Relaxed structures: Pmn21 Cu2ZnSiS4(010) on R-3m GeSb2Te4(0001)

2 cells of Cu2ZnSiS4(010) on 6 of GeSb2Te4(0001), with [100] along [10-10]; the film is strained by +4.8% and +1.3% in the plane and −2.1% along its normal. The learned potential PET-MAD placed the film on the substrate, for up to three pairs of terminations. DFT then relaxed up to 6 Å on each side of the interface, with the rest of the substrate held and the rest of the film rigid, and the same atoms of each slab alone.

The interface (24 Cu, 12 Ge, 48 S, 24 Sb, 12 Si, 48 Te and 12 Zn atoms), relaxed in r2SCAN+rVV10:
180
Lattice="0 7.3783 0 -12.7795 0 0 0 0 57.6" pbc="T T F"
Te -12.777 2.46 6.77
Te -8.518 2.46 6.77
Te -4.258 2.46 6.77
Te -10.648 6.149 6.77
Te -6.388 6.149 6.77
Te -2.128 6.149 6.77
Sb -10.644 1.232 8.47
Sb -6.384 1.232 8.47
Sb -2.124 1.232 8.47
Sb -12.774 4.921 8.47
Sb -8.514 4.921 8.47
Sb -4.254 4.921 8.47
Te -12.778 0.002 10.48
Te -8.518 0.002 10.48
Te -4.258 0.002 10.48
Te -10.648 3.692 10.48
Te -6.388 3.692 10.48
Te -2.129 3.692 10.48
Ge -8.52 2.459 12.136
Ge -4.26 2.459 12.136
Ge 0 2.459 12.136
Ge -10.65 6.149 12.136
Ge -6.39 6.149 12.136
Ge -2.13 6.149 12.136
Te -10.65 1.23 13.825
Te -6.39 1.23 13.825
Te -2.13 1.23 13.825
Te -8.52 4.919 13.825
Te -4.26 4.919 13.825
Te 0 4.919 13.825
Sb -8.52 0 15.834
Sb -4.26 0 15.834
Sb 0 0 15.834
Sb -10.65 3.689 15.834
Sb -6.39 3.689 15.834
Sb -2.13 3.689 15.834
Te -8.52 2.459 17.534
Te -4.26 2.459 17.534
Te 0 2.459 17.534
Te -10.65 6.149 17.534
Te -6.39 6.149 17.534
Te -2.13 6.149 17.534
Te -10.65 1.23 20.489
Te -6.39 1.23 20.489
Te -2.13 1.23 20.489
Te -8.52 4.919 20.489
Te -4.26 4.919 20.489
Te 0 4.919 20.489
Sb -8.52 0 22.189
Sb -4.26 0 22.189
Sb 0 0 22.189
Sb -10.65 3.689 22.189
Sb -6.39 3.689 22.189
Sb -2.13 3.689 22.189
Te -8.52 2.459 24.197
Te -4.26 2.459 24.197
Te 0 2.459 24.197
Te -10.65 6.149 24.197
Te -6.39 6.149 24.197
Te -2.13 6.149 24.197
Ge -10.65 1.23 25.886
Ge -6.39 1.23 25.886
Ge -2.13 1.23 25.886
Ge -8.52 4.919 25.886
Ge -4.26 4.919 25.886
Ge 0 4.919 25.886
Te -2.123 3.686 27.544
Te -4.257 0.007 27.578
Te -0.014 0.005 27.568
Te -10.646 3.702 27.565
Te -6.405 3.7 27.553
Te -8.512 7.371 27.562
Sb -4.271 2.47 29.533
Sb -12.775 2.474 29.554
Sb -8.523 2.459 29.567
Sb -2.134 6.15 29.581
Sb -10.662 6.157 29.558
Sb -6.383 6.161 29.573
Te -2.156 1.239 31.176
Te -6.364 1.252 31.249
Te -8.544 4.922 31.214
Te -10.657 1.252 31.288
Te -12.756 4.935 31.289
Te -4.266 4.938 31.327
S -8.283 2.936 34.181
S -1.896 2.962 34.213
S -8.285 6.848 34.176
S -1.893 6.823 34.207
Cu -10.457 2.983 34.644
Cu -4.07 6.767 34.642
Cu -4.071 2.999 34.661
Cu -10.457 6.793 34.652
S -11.759 1.2 35.076
S -5.35 1.194 35.06
Si -7.559 1.202 35.209
Si -1.183 1.202 35.214
S -11.487 4.888 35.288
Zn -7.551 4.892 35.286
S -5.118 4.887 35.309
Zn -1.135 4.894 35.326
Zn -10.661 1.198 37.185
S -8.262 1.198 37.24
Zn -4.276 1.198 37.18
S -1.88 1.199 37.245
Si -10.709 4.887 37.309
Si -4.329 4.888 37.321
S -8.542 4.888 37.419
S -2.161 4.888 37.443
S -11.498 3.139 38.318
Cu -7.419 3.054 38.296
S -5.112 3.135 38.324
Cu -1.028 3.051 38.296
S -11.499 6.635 38.317
S -5.113 6.64 38.323
Cu -7.421 6.721 38.297
Cu -1.028 6.724 38.297
S -8.309 2.94 40.435
S -1.92 2.94 40.435
S -8.31 6.834 40.437
S -1.92 6.834 40.437
Cu -10.639 3.05 40.475
Cu -4.25 3.05 40.475
Cu -10.644 6.722 40.474
Cu -4.255 6.722 40.474
S -11.739 1.199 41.357
S -5.349 1.199 41.357
Si -7.522 1.198 41.453
Si -1.133 1.198 41.453
S -11.501 4.887 41.569
Zn -7.525 4.887 41.562
S -5.111 4.887 41.569
Zn -1.136 4.887 41.562
S -8.305 1.2 43.447
S -1.915 1.2 43.447
Zn -10.717 1.199 43.459
Zn -4.328 1.199 43.459
Si -10.722 4.888 43.565
Si -4.332 4.888 43.565
S -8.548 4.889 43.663
S -2.158 4.889 43.663
Cu -7.446 3.035 44.545
Cu -1.056 3.035 44.545
Cu -7.447 6.744 44.544
Cu -1.057 6.744 44.544
S -11.505 3.145 44.583
S -5.115 3.145 44.583
S -11.507 6.631 44.582
S -5.117 6.631 44.582
Cu -10.616 3.047 46.722
S -8.303 2.957 46.692
Cu -4.226 3.047 46.722
S -1.913 2.957 46.692
Cu -10.618 6.732 46.719
Cu -4.228 6.732 46.719
S -8.304 6.828 46.693
S -1.914 6.828 46.693
S -11.731 1.201 47.581
S -5.341 1.201 47.581
Si -7.508 1.203 47.686
Si -1.118 1.203 47.686
S -11.458 4.891 47.794
Zn -7.468 4.892 47.839
S -5.068 4.891 47.794
Zn -1.078 4.892 47.839
Zn -10.742 1.206 49.722
S -8.297 1.202 49.689
Zn -4.352 1.206 49.722
S -1.907 1.202 49.689
Si -10.749 4.893 49.836
Si -4.36 4.893 49.836
S -8.553 4.89 49.973
S -2.163 4.89 49.973
Cu -7.217 3.102 50.241
Cu -0.827 3.102 50.241
Cu -7.22 6.679 50.237
Cu -0.831 6.679 50.237
S -11.479 6.635 50.847
S -5.089 6.635 50.847
S -11.477 3.152 50.852
S -5.087 3.152 50.852

The strained slab of Pmn21 Cu2ZnSiS4(010) alone (24 Cu, 48 S, 12 Si and 12 Zn atoms), relaxed in r2SCAN+rVV10:
96
Lattice="0 7.3783 0 -12.7795 0 0 0 0 30.24" pbc="T T F"
S -8.3 2.937 6.772
S -1.911 2.937 6.772
S -8.3 6.827 6.771
S -1.91 6.827 6.771
Cu -10.441 2.983 7.364
Cu -4.051 2.984 7.364
Cu -10.44 6.779 7.364
Cu -4.05 6.779 7.364
S -11.761 1.192 7.661
S -5.371 1.192 7.661
Si -7.579 1.193 7.793
Si -1.189 1.193 7.793
S -11.512 4.881 7.928
Zn -7.568 4.882 7.906
S -5.122 4.882 7.928
Zn -1.179 4.882 7.906
Zn -10.671 1.193 9.788
S -8.27 1.192 9.832
Zn -4.281 1.193 9.788
S -1.88 1.192 9.832
Si -10.724 4.881 9.939
Si -4.335 4.881 9.94
S -8.554 4.881 10.043
S -2.165 4.881 10.042
Cu -7.431 3.04 10.908
Cu -1.041 3.04 10.908
S -11.511 3.127 10.937
S -5.121 3.126 10.937
S -11.511 6.637 10.936
S -5.121 6.637 10.936
Cu -7.431 6.723 10.909
Cu -1.042 6.723 10.909
S -8.323 2.932 13.046
S -1.933 2.932 13.046
S -8.323 6.826 13.048
S -1.934 6.826 13.048
Cu -10.652 3.042 13.086
Cu -4.263 3.042 13.086
Cu -10.658 6.714 13.084
Cu -4.268 6.714 13.084
S -11.752 1.191 13.967
S -5.362 1.191 13.967
Si -7.536 1.189 14.064
Si -1.146 1.189 14.064
S -11.514 4.878 14.18
Zn -7.539 4.879 14.173
S -5.124 4.878 14.18
Zn -1.149 4.879 14.173
Zn -10.731 1.191 16.07
S -8.319 1.191 16.057
Zn -4.341 1.191 16.07
S -1.929 1.191 16.057
Si -10.736 4.88 16.175
Si -4.346 4.88 16.175
S -8.561 4.88 16.273
S -2.171 4.88 16.273
Cu -7.459 3.027 17.155
Cu -1.069 3.027 17.155
S -11.518 3.137 17.194
S -5.129 3.137 17.194
S -11.52 6.623 17.193
S -5.13 6.623 17.193
Cu -7.46 6.735 17.155
Cu -1.071 6.735 17.155
S -8.316 2.948 19.303
S -1.926 2.948 19.303
Cu -10.629 3.039 19.333
Cu -4.239 3.039 19.333
Cu -10.631 6.724 19.329
Cu -4.241 6.724 19.329
S -8.317 6.82 19.304
S -1.927 6.82 19.304
S -11.744 1.193 20.192
S -5.354 1.193 20.192
Si -7.521 1.195 20.297
Si -1.132 1.195 20.297
S -11.471 4.883 20.405
S -5.081 4.883 20.405
Zn -7.481 4.884 20.45
Zn -1.091 4.884 20.45
Zn -10.755 1.198 22.332
S -8.31 1.194 22.299
Zn -4.365 1.198 22.332
S -1.92 1.194 22.299
Si -10.763 4.885 22.447
Si -4.373 4.885 22.447
S -8.566 4.882 22.584
S -2.177 4.882 22.584
Cu -7.234 6.671 22.848
Cu -0.844 6.671 22.848
Cu -7.23 3.094 22.852
Cu -0.84 3.094 22.852
S -11.49 3.144 23.463
S -5.101 3.144 23.463
S -11.492 6.627 23.458
S -5.103 6.627 23.458
